Relaxed point defects in Sc3InN2 (P63/mmc)

Each is one defect in a periodic cell, named by the atoms that it adds and removes. Nearby atoms may have rearranged, and its site needn't be the most stable one. Unless it was free, the lattice is the bulk crystal's, which may come from another functional.

One interstitial P atom (In14N28PSc42), relaxed in r2SCAN with the lattice free:
85
Lattice="8.1216 -2.8122 0.0003 1.6154 -8.4623 0.0001 -0.0005 0 -19.9712" pbc="T T T"
Sc 6.488 -5.679 -19.957
N 8.114 -10.369 -18.639
N 3.238 -7.555 -18.644
N 6.487 -7.553 -18.634
N 1.62 -4.74 -18.641
N 4.869 -4.734 -18.632
N 8.119 -4.732 -18.63
N 3.244 -1.914 -18.636
Sc 6.485 -9.431 -17.51
Sc 1.616 -6.617 -17.51
Sc 4.862 -6.616 -17.507
Sc 8.117 -6.614 -17.504
Sc 3.248 -3.796 -17.509
Sc 6.496 -3.787 -17.507
Sc 1.621 -0.977 -17.51
In 4.863 -8.493 -14.98
In 8.109 -8.493 -14.98
In 3.238 -5.673 -14.98
In 6.491 -5.67 -14.98
In 1.618 -2.854 -14.981
In 4.871 -2.85 -14.98
In 8.122 -2.848 -14.98
Sc 6.484 -9.431 -12.45
Sc 1.616 -6.617 -12.451
Sc 4.862 -6.616 -12.454
Sc 8.116 -6.615 -12.456
Sc 3.248 -3.796 -12.452
Sc 6.496 -3.787 -12.454
Sc 1.621 -0.977 -12.451
N 8.114 -10.369 -11.321
N 3.238 -7.556 -11.317
N 6.486 -7.553 -11.327
N 1.62 -4.741 -11.32
N 4.869 -4.734 -11.329
N 8.118 -4.732 -11.331
N 3.243 -1.914 -11.326
Sc 4.845 -8.492 -9.972
Sc 8.116 -8.494 -9.975
Sc 3.242 -5.677 -9.965
Sc 6.487 -5.679 -10.004
Sc 1.625 -2.869 -9.987
Sc 4.876 -2.837 -9.98
Sc 8.125 -2.841 -9.97
N 6.479 -9.438 -8.663
N 4.855 -6.605 -8.653
N 8.112 -6.625 -8.675
N 3.243 -3.791 -8.668
N 6.506 -3.779 -8.687
N 1.628 -6.615 -8.628
N 1.609 -0.971 -8.649
Sc 8.111 -4.775 -7.576
Sc 4.917 -4.693 -7.555
Sc 8.139 -10.348 -7.481
Sc 6.469 -7.574 -7.547
Sc 1.619 -4.747 -7.485
Sc 3.227 -1.924 -7.527
Sc 3.223 -7.535 -7.438
In 4.724 -8.574 -4.994
In 7.958 -8.266 -4.995
P 2.045 -6.915 -4.99
In 6.17 -5.977 -4.995
In 3.493 -4.891 -4.996
In 7.507 -3.533 -4.996
In 1.521 -2.751 -4.995
In 4.859 -2.447 -4.995
Sc 8.141 -10.348 -2.508
Sc 3.225 -7.535 -2.55
Sc 1.62 -4.748 -2.506
Sc 3.228 -1.925 -2.463
Sc 6.469 -7.574 -2.442
Sc 8.111 -4.775 -2.414
Sc 4.918 -4.692 -2.435
N 1.629 -6.615 -1.361
N 6.48 -9.438 -1.326
N 4.857 -6.605 -1.337
N 8.113 -6.625 -1.314
N 3.244 -3.791 -1.322
N 6.507 -3.779 -1.303
N 1.61 -0.971 -1.34
Sc 4.846 -8.492 -0.018
Sc 8.117 -8.494 -0.014
Sc 3.243 -5.677 -0.025
Sc 1.626 -2.869 -0.003
Sc 4.877 -2.837 -0.01
Sc 8.125 -2.841 -0.019
